Relaxed structures: amorphous SiO2/HfO2 with an oxide layer of 50% Bi and 50% Ti

Each slab has the added oxide between SiO2 below and HfO2 above. Learned potentials melted, quenched and relaxed it. DFT then relaxed only its middle, for up to 12 steps.

A slab (Bi4Hf24O110Si24Ti4), relaxed in r2SCAN:
166
Lattice="10.5 0 0 0 10.5 0 0 0 29" pbc="T T F"
O 1.498 8.148 5.074
O 4.139 8.991 5.203
O 9.318 9.075 5.176
O 6.758 9.815 5.443
O 3.448 6.298 5.494
Si 2.994 7.885 5.677
Si 0.307 8.926 5.865
O 0.81 10.486 5.968
Si 5.265 9.789 6.13
Si 8.231 9.89 6.102
O 5.073 0.924 6.304
O 8.931 0.849 6.493
O 4.364 3.748 6.534
O 0.397 2.699 6.746
Si 3.603 5.219 6.754
Si 0.012 1.104 6.856
Si 4.455 2.186 7.141
O 2.082 4.79 7.185
O 2.952 1.601 7.339
O 2.825 8.132 7.284
O 10.45 8.149 7.283
O 5.263 8.869 7.507
O 8.076 9.159 7.535
Si 1.056 3.74 7.855
O 4.382 6.175 7.862
O 8.307 6.559 7.954
Si 4.171 7.804 8.143
Si 9.045 8.014 8.113
O 0.596 0.721 8.354
O 5.297 2.321 8.54
Si 2.056 1.378 8.672
O 6.665 4.502 8.655
O 10.365 4.466 8.661
O 1.805 2.935 9.063
Si 7.583 5.763 9.151
Si 5.96 3.392 9.608
O 3.537 7.686 9.696
O 9.168 8.38 9.678
O 2.759 0.483 9.772
O 6.537 6.739 9.941
O 0.965 6.594 10.035
Si 10.436 5.268 10.059
O 8.805 5.548 10.229
O 4.745 3.949 10.469
Si 2.491 6.84 10.68
O 7.057 3.143 10.836
O 7.041 9.743 10.751
Si 8.463 8.949 11.013
O 2.863 5.314 11.073
Si 3.044 0.784 11.343
O 0.312 4.413 11.352
O 4.51 0.068 11.489
O 3.002 2.401 11.505
Si 3.541 3.933 11.536
Si 6.59 6.92 11.558
Si 5.788 9.634 11.799
O 9.54 9.848 11.768
O 8.014 7.653 11.942
O 5.448 8.017 11.936
O 2.471 7.613 12.128
O 1.922 0.136 12.279
Si 7.115 3.907 12.315
O 6.495 5.46 12.251
Bi 10.035 5.517 12.968
O 8.537 4.037 13.05
O 3.895 4.111 13.128
O 6.303 10.141 13.247
O 6.207 3.032 13.344
Bi 0.144 10.467 13.356
Si 2.588 7.931 13.73
Si 4.756 3.09 14.056
O 0.838 4.478 14.135
O 1 8.403 14.091
O 3.622 9.125 14.133
O 4.138 1.61 14.226
O 2.96 6.624 14.652
Hf 5.055 10.366 14.67
O 8.543 0.555 15.05
O 0.973 2.12 15.111
Si 0.774 3.704 15.525
O 9.79 6.442 15.455
O 4.856 3.798 15.559
Ti 0.398 7.831 15.933
O 6.212 9.336 16.007
O 5.974 1.356 16.124
Bi 7.971 5.473 16.062
Hf 3.803 5.558 16.107
O 5.659 6.457 16.183
O 9.847 3.817 16.349
Ti 7.628 0.29 16.409
Bi 1.675 0.691 16.421
O 2.097 4.189 16.43
O 9.688 9.027 16.403
O 2.06 8.534 16.463
Ti 5.077 2.491 17.253
O 3.446 1.731 17.351
Hf 5.823 7.981 17.514
O 7.844 7.045 17.671
O 8.224 1.537 17.761
O 3.76 6.804 17.772
O 0.788 1.943 17.936
O 7.783 4.433 18.009
O 0.492 7.179 17.958
O 4.114 4.195 18.062
O 4.235 9.408 18.204
O 7.56 9.574 18.184
Hf 9.429 3.21 18.332
Hf 2.396 8.398 18.432
Hf 9.357 8.522 18.438
O 0.699 9.773 18.377
Ti 2.34 3.343 18.516
O 0.713 4.305 18.57
O 5.675 1.77 18.856
O 5.864 7.041 19.365
Hf 4.224 0.424 19.613
Hf 7.682 0.588 19.587
Hf 4.226 5.706 19.606
Hf 7.575 5.793 19.588
Hf 0.706 0.747 19.723
O 2.525 1.861 19.723
Hf 0.552 5.957 19.686
O 9.474 1.851 19.892
O 2.35 6.972 19.873
O 9.295 7.073 19.872
O 2.575 4.454 20.088
O 9.294 4.549 20.082
O 2.474 9.811 20.111
O 9.328 9.832 20.077
O 5.92 4.64 20.157
O 5.951 10.081 20.21
O 0.67 0.492 21.773
O 4.155 0.484 21.767
O 7.675 0.486 21.772
O 0.672 5.741 21.767
O 4.172 5.737 21.771
O 7.653 5.74 21.772
O 0.666 3.218 21.97
O 4.164 3.208 21.954
O 7.66 3.214 21.96
O 0.67 8.464 21.96
O 4.168 8.46 21.962
O 7.672 8.464 21.97
Hf 2.418 4.331 22.251
Hf 5.91 4.333 22.255
Hf 9.413 4.329 22.253
Hf 2.419 9.582 22.253
Hf 5.918 9.575 22.251
Hf 9.422 9.583 22.259
Hf 4.162 1.744 23.348
Hf 0.666 1.745 23.356
Hf 7.663 1.747 23.351
Hf 0.67 6.997 23.35
Hf 4.167 6.993 23.355
Hf 7.667 6.993 23.356
O 2.414 0.453 23.728
O 5.913 0.453 23.715
O 9.42 0.455 23.73
O 2.42 5.704 23.722
O 5.913 5.701 23.733
O 9.415 5.704 23.719
O 2.42 2.896 23.779
O 5.91 2.894 23.779
O 9.409 2.894 23.778
O 2.417 8.146 23.78
O 5.917 8.143 23.782
O 9.422 8.143 23.782

A slab (Bi4Hf24O110Si24Ti4), relaxed in r2SCAN:
166
Lattice="10.5 0 0 0 10.5 0 0 0 29" pbc="T T F"
O 9.98 6.447 5.041
O 8.835 9.25 5.062
O 1.002 4.284 5.387
O 8.344 1.584 5.468
Si 9.176 7.733 5.679
O 4.013 0.08 5.843
O 3.7 4.014 5.805
O 8.813 4.104 5.783
O 5.351 8.254 5.835
O 2.123 1.965 5.908
Si 10.143 5.045 5.881
O 7.734 7.048 5.872
Si 8.335 0.041 5.991
O 6.27 3.27 6.053
Si 2.203 3.553 6.213
Si 7.845 2.907 6.304
O 1.362 9.98 6.267
O 6.756 10.362 6.33
O 5.545 5.747 6.423
Si 2.582 0.539 6.495
Si 5.262 9.753 6.459
Si 5.084 4.227 6.621
Si 6.294 7.138 6.553
O 10.095 8.07 6.976
O 9.394 0.018 7.246
Si 0.196 9.522 7.332
O 10.331 5.324 7.484
O 1.98 3.914 7.801
O 7.871 2.614 7.919
O 4.989 9.603 8.046
O 2.798 0.661 8.094
O 6.611 7.559 8.1
O 4.756 4.007 8.19
Si 0.583 4.335 8.53
O 10.26 2.956 8.703
O 0.914 9.46 8.78
Si 5.939 8.708 9.023
Si 8.811 2.474 9.222
Si 1.935 0.122 9.351
O 7.178 9.545 9.606
O 8.881 0.978 9.824
Si 4.747 4.181 9.806
O 0.843 5.071 9.948
O 1.31 1.427 10.096
O 3.366 4.928 10.157
O 5.157 7.929 10.19
O 5.827 5.284 10.305
O 8.341 3.479 10.413
O 2.756 9.816 10.457
O 4.873 2.77 10.605
Si 7.839 0.068 10.681
Si 2.054 4.947 11.061
Si 5.695 6.689 11.126
O 6.727 1.06 11.245
Bi 9.172 7.343 11.203
Si 1.207 2.05 11.596
O 7.185 6.973 11.665
Si 5.377 1.756 11.803
O 1.992 3.472 11.776
O 8.586 9.622 11.777
Si 9.052 3.723 11.86
O 9.599 5.271 11.949
O 10.185 2.499 11.989
Si 2.982 10.202 12.013
O 4.372 0.488 12.062
O 2.084 6.231 12.067
O 4.636 6.678 12.342
O 1.817 0.81 12.5
O 2.928 8.774 12.78
Si 3.194 7.134 12.941
O 5.572 2.451 13.214
O 8.15 3.787 13.183
O 9.235 7.495 13.279
O 7.938 0.786 13.849
Ti 8.604 5.617 13.826
Hf 8.591 9.426 13.945
O 3.113 6.825 14.495
O 10.281 10.095 14.711
O 7.235 6.28 14.786
Hf 6.594 1.966 14.87
Bi 10.004 1.718 14.969
O 9.778 5.201 15.018
O 7.414 9.028 15.45
O 7.068 3.696 15.605
O 5.194 1.413 16.076
O 1.31 1.407 16.193
Ti 6.589 5.27 16.184
Bi 1.593 9.791 16.24
O 8.419 1.471 16.297
Bi 0.946 4.856 16.271
O 4.827 5.313 16.286
O 5.046 8.225 16.383
Hf 3.589 6.832 16.473
O 1.382 6.869 16.478
Si 6.478 8.861 16.745
O 6.374 10.217 17.683
O 0.222 10.244 17.784
O 3.088 0.126 17.856
O 7.348 5.331 17.892
O 2.712 5.399 17.874
O 7.195 7.948 17.936
O 10.25 5.309 17.985
Hf 4.864 1.434 18.064
O 2.869 7.987 18.111
O 6.639 2.557 18.25
O 10.231 2.574 18.167
O 3.216 2.698 18.165
Hf 8.412 1.622 18.313
Hf 1.529 1.502 18.434
O 10.162 7.697 18.403
Ti 1.398 6.749 18.624
Ti 8.571 6.659 18.701
O 8.493 0.002 19.454
O 4.993 5.293 19.501
Hf 3.316 4.24 19.578
Hf 6.592 4.167 19.617
Hf 6.604 9.246 19.611
Hf 10.26 9.344 19.611
Hf 3.271 9.357 19.608
O 4.955 0.118 19.665
Hf 10.252 4.085 19.665
O 1.484 0.103 19.913
O 1.428 5.414 19.945
O 8.495 2.86 20.032
O 8.56 5.424 20.008
O 1.44 2.849 20.053
O 4.942 2.847 20.082
O 8.378 8.034 20.115
O 1.465 8.065 20.105
O 4.98 8.143 20.079
O 3.204 3.986 21.738
O 6.709 3.991 21.74
O 10.206 3.988 21.734
O 3.22 9.24 21.745
O 6.715 9.242 21.75
O 10.21 9.237 21.747
O 3.21 1.464 21.935
O 6.711 1.468 21.941
O 10.211 1.463 21.929
O 3.21 6.717 21.932
O 6.71 6.718 21.94
O 10.211 6.716 21.933
Hf 1.46 2.582 22.219
Hf 4.96 2.582 22.226
Hf 8.462 2.583 22.222
Hf 1.461 7.833 22.227
Hf 4.962 7.834 22.232
Hf 8.462 7.836 22.233
Hf 6.712 0 23.331
Hf 10.213 0.001 23.325
Hf 3.207 5.247 23.319
Hf 6.709 5.247 23.324
Hf 10.208 5.246 23.317
Hf 3.212 10.498 23.327
O 1.457 3.957 23.688
O 4.958 3.957 23.693
O 8.46 3.958 23.691
O 1.459 6.396 23.748
O 1.464 9.208 23.696
O 4.962 9.21 23.701
O 8.463 9.209 23.704
O 4.959 1.15 23.755
O 1.459 1.15 23.75
O 8.466 1.151 23.752
O 4.956 6.396 23.755
O 8.461 6.397 23.752

A slab (Bi4Hf24O110Si24Ti4), relaxed in r2SCAN:
166
Lattice="10.5 0 0 0 10.5 0 0 0 29" pbc="T T F"
O 6.786 10.088 5.059
O 1.712 0.873 5.187
O 9.535 0.22 5.264
O 4.285 0.281 5.252
O 4.627 8.132 5.318
O 7.779 2.079 5.618
O 3.583 2.873 5.611
O 4.343 5.45 5.566
O 2.183 6.984 5.633
Si 5.308 9.598 5.669
Si 8.001 0.454 5.797
Si 3.167 1.306 5.819
O 9.868 6.897 5.943
Si 0.483 0.132 5.999
Si 3.774 6.914 6.03
O 8.024 4.979 6.21
O 0.832 9.074 6.272
Si 4.42 4.039 6.393
Si 0.841 7.464 6.421
Si 7.532 3.424 6.542
O 5.934 3.531 6.6
Si 8.569 6.41 6.832
O 7.524 7.674 7.074
O 5.565 9.463 7.266
O 7.997 10.326 7.326
O 0.487 0.898 7.445
O 3.092 1.121 7.425
O 3.866 6.94 7.674
Si 7.041 9.083 7.828
O 8.294 2.97 7.893
O 3.903 4.361 7.908
O 1.005 6.893 7.945
O 9.058 6.115 8.343
Si 1.804 0.98 8.39
Si 3.947 5.738 8.781
Si 10.393 6.678 9.142
O 2.311 10.18 9.248
O 6.999 8.987 9.407
O 1.366 2.03 9.513
Si 8.108 2.689 9.472
O 9.227 1.561 9.742
O 5.141 5.482 9.915
O 2.816 5.708 9.986
O 10.377 8.116 9.976
O 6.707 2.13 10.081
O 8.496 4.049 10.268
O 0.143 5.519 10.267
Si 0.126 1.661 10.512
O 4.579 9.344 10.505
Si 3.097 9.964 10.662
Si 6.177 9.159 10.793
Si 3.958 5.041 11.011
Si 9.825 4.37 11.108
O 0.218 0.171 11.169
O 3.683 3.464 11.186
Si 0.461 9.069 11.198
O 0.148 2.997 11.426
O 2.087 8.871 11.363
O 3.164 0.859 11.497
O 6.456 7.797 11.585
O 6.754 10.449 11.585
Si 6.729 1.586 11.656
Si 3.77 2.198 12.215
O 7.946 2.247 12.439
O 5.355 1.951 12.459
O 3.998 5.699 12.466
O 9.585 5.001 12.584
O 10.336 8.455 12.586
Bi 0.894 6.544 12.895
Si 6.76 7.242 13.088
O 7.046 5.681 13.193
O 3.028 2.54 13.604
O 7.839 8.252 13.736
Bi 8.166 3.924 13.904
Si 4.095 6.44 13.917
O 5.317 7.491 13.874
O 2.679 7.244 14.109
Ti 9.338 9.217 14.359
O 10.177 2.883 14.658
O 0.589 10.137 14.684
O 8.684 0.362 14.765
O 0.279 6.543 14.822
O 3.585 9.994 14.943
Bi 5.733 10.005 15.076
O 3.955 5.463 15.202
Ti 10.212 1.3 15.35
Bi 3.262 2.885 15.667
Ti 2.115 9.967 15.848
O 9.268 8.447 15.937
O 1.681 4.331 15.957
O 8.966 4.893 15.999
Hf 2.131 6.348 16.006
O 1.691 1.329 16.19
Ti 9.353 6.646 16.381
O 1.603 8.312 16.436
O 5.439 1.057 16.469
O 5.78 8.514 16.472
O 9.919 1.924 17.11
Hf 10.475 3.922 17.056
O 0.348 6.204 17.305
O 8.137 6.888 17.841
O 2.769 6.659 17.95
O 2.403 10.109 18.036
O 7.625 10.107 18.131
O 7.234 2.73 18.174
Hf 6.151 1.106 18.33
O 1.612 2.999 18.289
Hf 6.514 8.251 18.26
Hf 0.88 1.089 18.467
Hf 1.23 8.073 18.526
O 10.433 9.701 18.645
O 9.627 4.409 18.832
O 4.339 4.406 18.999
O 5.288 9.696 19.076
O 4.427 1.562 19.324
O 5.426 6.983 19.251
O 9.841 1.457 19.718
Hf 8.397 3.011 19.699
Hf 3.08 3.131 19.72
Hf 3.719 6.169 19.653
Hf 8.751 6.323 19.73
O 10.474 7.202 19.721
Hf 8.767 10.131 19.759
Hf 3.544 10.171 19.752
O 7.793 8.239 20.131
O 2.532 8.296 20.1
O 2.069 1.162 20.21
O 7.356 1.152 20.262
O 2.2 4.824 20.349
O 7.544 4.753 20.319
O 3.434 2.986 21.895
O 8.685 2.982 21.891
O 3.435 6.485 21.894
O 8.684 6.481 21.892
O 3.434 9.983 21.894
O 8.684 9.981 21.892
O 0.906 2.982 22.09
O 6.157 2.982 22.089
O 0.907 6.484 22.089
O 6.155 6.482 22.087
O 0.906 9.984 22.09
O 6.155 9.982 22.087
Hf 2.019 1.234 22.378
Hf 7.269 1.232 22.374
Hf 2.019 4.735 22.378
Hf 7.27 4.732 22.374
Hf 2.021 8.234 22.377
Hf 7.269 8.233 22.375
Hf 4.684 2.982 23.479
Hf 9.932 2.982 23.478
Hf 4.683 6.481 23.478
Hf 9.932 6.481 23.477
Hf 4.683 9.981 23.479
Hf 9.933 9.981 23.478
O 8.635 1.235 23.849
O 8.635 8.233 23.849
O 0.577 1.232 23.902
O 3.385 1.235 23.852
O 5.828 1.232 23.9
O 0.576 4.732 23.9
O 3.385 4.739 23.854
O 5.828 4.731 23.9
O 8.635 4.734 23.85
O 0.577 8.233 23.902
O 3.386 8.235 23.853
O 5.829 8.231 23.898

A slab (Bi4Hf24O110Si24Ti4), relaxed in r2SCAN:
166
Lattice="10.5 0 0 0 10.5 0 0 0 29" pbc="T T F"
O 10.209 9.089 5.176
O 5.078 9.391 5.241
O 7.659 10.104 5.166
O 9.969 1.146 5.263
O 5.818 1.536 5.28
O 4.571 6.675 5.357
O 2.568 8.235 5.376
O 1.618 2.688 5.526
Si 6.171 0 5.742
O 4.926 4.071 5.727
Si 9.177 10.267 5.696
O 2.42 5.132 5.767
Si 4.148 8.184 5.83
O 7.561 3.459 5.915
Si 1.2 8.951 5.89
O 1.77 10.483 5.902
Si 0.911 1.338 6.032
Si 6.017 2.934 6.12
Si 4.015 5.354 6.145
Si 1.333 4.062 6.361
O 10.188 4.301 6.367
Si 8.727 3.839 7.005
O 0.701 8.116 7.194
O 9.097 10.41 7.336
O 6.209 0.022 7.372
O 4.386 8.223 7.453
O 0.667 1.459 7.632
O 5.759 2.565 7.691
O 4.184 5.686 7.754
O 1.819 3.884 7.882
O 8.077 5.046 7.866
O 8.884 2.545 7.978
Si 9.695 1.157 8.222
Si 5.887 1.155 8.482
Si 4.749 7.035 8.513
O 6.361 6.863 8.723
Si 0.97 7.788 8.729
O 1.832 6.4 8.767
Si 7.235 5.58 9.138
O 9.937 7.361 9.102
Si 1.597 4.847 9.194
O 4.575 0.722 9.31
O 7.026 1.417 9.63
O 9.667 0.536 9.68
O 6.19 4.52 9.787
O 0.072 4.861 9.792
O 4.078 7.06 9.975
O 1.432 8.717 9.986
Si 9.817 6.238 10.253
O 8.26 5.907 10.367
O 2.479 4.314 10.451
Si 4.609 0.145 10.831
O 5.345 9.239 10.946
Si 7.008 1.731 11.216
Si 9.675 0.509 11.27
O 3.091 0.312 11.354
Si 6.048 4.486 11.413
O 0.065 6.96 11.529
Si 0.848 8.405 11.52
O 5.551 1.183 11.734
O 0.201 1.674 11.678
O 7.09 3.248 11.786
O 4.588 3.914 11.85
O 10.261 9.604 11.843
O 8.206 0.842 11.882
Bi 4.656 7.499 11.919
Si 3.015 4.176 11.963
O 6.169 5.944 12.064
Ti 1.854 1.272 12.256
O 2.034 8.431 12.614
O 2.442 2.892 12.797
O 2.597 5.38 12.955
O 1.714 0.606 13.885
O 4.66 9.794 13.908
Bi 5.672 1.075 14.304
Si 2.279 5.598 14.569
Bi 2.744 9.21 14.564
O 0.742 6.121 14.756
O 3.432 6.715 14.948
O 0.154 2.728 14.964
O 3.899 1.869 15.076
Ti 2.14 2.307 15.101
O 2.439 4.289 15.553
O 8.89 8.217 15.559
Bi 9.39 10.437 15.627
O 7.332 0.544 15.795
O 6.072 7.751 15.776
O 5.809 4.847 16.017
Ti 10.303 7.027 16.055
O 8.623 4.098 16.2
Ti 4.982 6.382 16.155
O 1.657 1.138 16.34
Si 9.881 3.11 16.307
O 1.002 8.329 16.263
O 9.257 1.833 17.19
Hf 7.48 8.075 17.199
O 8.819 6.433 17.335
O 0.473 3.501 17.51
Hf 7.235 4.611 17.574
O 3.528 6.312 17.596
O 8.786 9.784 17.559
O 0.841 6.297 17.737
O 3.394 9.671 17.698
O 6.366 2.734 17.808
O 3.206 2.794 17.902
O 6.226 6.455 17.878
O 6.277 9.695 17.897
Hf 7.367 0.933 18.022
Hf 2.232 4.59 18.05
Hf 2.299 0.881 18.215
Hf 2.051 8.098 18.176
O 0.925 9.826 18.323
O 8.775 4.422 19.088
Hf 4.8 2.817 19.304
Hf 10.004 2.754 19.304
Hf 9.874 6.218 19.252
O 8.73 7.943 19.331
Hf 4.825 9.665 19.325
Hf 4.817 6.339 19.397
Hf 9.789 9.627 19.412
O 8.828 1.012 19.525
O 3.589 4.612 19.542
O 3.763 0.971 19.576
O 3.513 7.987 19.579
O 6.177 1.038 19.741
O 0.996 1.428 19.709
O 0.859 4.549 19.741
O 6.092 4.552 19.67
O 0.767 7.877 19.788
O 6.006 8.026 19.887
O 4.946 2.794 21.433
O 10.195 2.792 21.429
O 4.949 6.293 21.433
O 10.2 6.295 21.432
O 4.949 9.796 21.434
O 10.198 9.797 21.432
O 2.224 2.794 21.631
O 7.474 2.793 21.629
O 2.227 6.292 21.63
O 7.477 6.293 21.627
O 2.227 9.794 21.63
O 7.475 9.794 21.636
Hf 1.113 1.042 21.915
Hf 6.363 1.043 21.919
Hf 1.113 4.543 21.916
Hf 6.362 4.543 21.916
Hf 1.115 8.043 21.916
Hf 6.364 8.043 21.918
Hf 3.698 2.793 23.02
Hf 8.95 2.792 23.017
Hf 3.701 6.292 23.019
Hf 8.949 6.292 23.017
Hf 3.7 9.793 23.019
Hf 8.953 9.792 23.02
O 2.555 1.044 23.442
O 4.997 1.045 23.391
O 7.807 1.045 23.444
O 10.248 1.044 23.389
O 2.554 4.544 23.445
O 4.996 4.542 23.39
O 7.805 4.543 23.44
O 10.245 4.543 23.387
O 2.557 8.044 23.441
O 4.997 8.041 23.39
O 7.806 8.04 23.444
O 10.247 8.044 23.388

A slab (Bi4Hf24O110Si24Ti4), relaxed in r2SCAN:
166
Lattice="10.5 0 0 0 10.5 0 0 0 30" pbc="T T F"
O 7.376 3.233 5.325
O 6.539 0.26 5.733
Si 7.037 1.801 6.11
O 9.09 5.178 6.225
O 6.461 5.6 6.279
Si 7.638 4.477 6.366
O 8.537 1.467 6.638
O 4.227 7.091 6.739
O 10.352 9.984 6.695
O 5.668 2.308 6.85
O 6.605 8.215 6.798
O 0.634 2.072 6.918
Si 6.073 9.755 6.95
O 10.481 7.232 6.953
Si 5.798 6.813 7.108
O 4.453 9.65 7.087
Si 9.944 0.983 7.224
O 2.06 8.692 7.22
O 3.15 3.108 7.315
O 0.946 4.693 7.327
Si 10.15 5.696 7.351
Si 0.469 8.68 7.47
Si 3.575 8.362 7.557
Si 1.544 3.213 7.656
O 7.687 3.846 7.864
Si 4.573 2.698 7.976
O 6.627 10.364 8.365
O 5.784 6.479 8.715
O 9.738 0.863 8.825
O 9.519 5.755 8.844
O 4.537 1.378 8.932
O 5.279 3.87 8.89
O 3.736 7.984 9.146
O 0.088 8.867 9.052
O 1.504 2.949 9.244
Si 6.876 3.673 9.248
Si 5.978 0.838 9.497
O 7.001 2.111 9.679
Si 10.35 10.264 9.834
Si 4.885 7.13 9.907
O 1.289 0.383 10.213
O 7.434 4.742 10.288
Si 8.947 5.336 10.303
Si 1.9 1.839 10.514
O 4.119 5.988 10.724
O 9.865 4.129 10.808
O 5.821 8.098 10.818
O 5.68 0.379 10.981
O 9.454 10.018 11.12
O 3.289 1.294 11.247
O 8.87 6.496 11.432
O 1.627 5.192 11.506
O 1.19 2.563 11.776
Si 0.548 4.048 11.89
Si 3.123 5.671 11.964
Si 4.514 0.596 12.104
Si 6.122 8.775 12.277
O 7.337 9.836 12.553
O 3.776 4.342 12.65
O 4.72 9.549 12.726
Si 8.961 9.835 12.656
O 3.034 6.933 12.923
Si 8.458 7.018 12.911
O 6.846 7.432 13.024
O 9.351 8.328 13.167
O 10.403 4.167 13.345
O 4.637 1.58 13.379
O 9.671 0.396 13.618
Ti 3.788 3.143 13.984
O 8.688 5.926 14.113
Bi 1.194 0.504 14.219
O 2.178 2.883 14.655
Si 9.852 4.85 14.707
Bi 2.492 7.095 15.017
Bi 6.139 5.938 15.134
O 1.29 8.966 15.108
O 4.654 7.662 15.232
O 4.58 4.183 15.266
O 0.563 5.557 15.487
O 9.228 3.754 15.711
O 1.002 0.749 16.266
O 8.317 1.123 16.27
O 6.747 4.213 16.381
O 6.75 9.51 16.488
Ti 7.951 2.82 16.807
Bi 1.649 3.786 16.797
O 9.53 9.371 16.853
Ti 0.866 9.503 16.929
O 6.332 6.862 17.029
Hf 5.085 8.526 16.999
Si 8.123 10.186 17.009
O 3.487 2.451 17.13
Ti 5.039 3.573 17.092
O 3.025 5.418 17.107
O 2.904 8.366 17.123
O 6.057 2.063 17.323
O 0.784 7.943 18.42
Hf 2.603 6.885 18.534
O 8.152 2.654 18.598
O 5.28 4.683 18.584
O 4.735 10.18 18.607
O 1.475 10.363 18.58
O 7.874 10.443 18.641
Hf 3.033 1.175 18.788
O 1.02 5.427 18.842
O 4.678 7.478 18.797
O 8.308 5.303 18.882
O 8.216 7.817 18.858
Hf 6.61 6.52 19.092
O 1.907 2.725 19.188
Hf 9.853 6.659 19.246
Hf 6.46 1.397 19.271
O 4.547 2.166 19.692
O 2.749 8.032 20.301
Hf 1.075 9.363 20.341
Hf 8.396 3.86 20.357
Hf 4.867 3.995 20.449
Hf 1.122 4.068 20.399
Hf 4.6 9.045 20.354
Hf 8.222 9.253 20.365
O 10.044 2.888 20.536
O 6.403 8.06 20.508
O 2.954 0.102 20.739
O 6.672 2.815 20.674
O 3.064 5.003 20.735
O 9.982 8.031 20.675
O 6.458 0.055 20.82
O 6.404 5.369 20.823
O 9.914 10.494 20.816
O 9.948 5.399 20.876
O 1.222 4.16 22.494
O 4.716 4.161 22.492
O 8.219 4.165 22.488
O 1.216 9.411 22.49
O 4.725 9.412 22.488
O 8.215 9.413 22.491
O 1.218 1.436 22.69
O 4.721 1.436 22.684
O 8.219 1.441 22.675
O 1.221 6.686 22.686
O 4.719 6.688 22.682
O 8.218 6.689 22.683
Hf 2.968 0.324 22.973
Hf 6.471 0.321 22.973
Hf 9.966 0.323 22.974
Hf 2.97 5.571 22.978
Hf 6.468 5.573 22.973
Hf 9.969 5.574 22.973
Hf 1.219 2.909 24.078
Hf 4.721 2.906 24.075
Hf 8.219 2.907 24.07
Hf 1.219 8.157 24.073
Hf 4.72 8.157 24.073
Hf 8.218 8.158 24.074
O 6.467 4.198 24.443
O 9.967 4.201 24.445
O 6.468 9.45 24.449
O 2.969 9.45 24.442
O 9.964 9.451 24.446
O 2.97 1.758 24.501
O 6.473 1.756 24.498
O 9.964 1.759 24.501
O 2.968 4.199 24.452
O 2.971 7.01 24.501
O 6.467 7.007 24.5
O 9.969 7.009 24.499
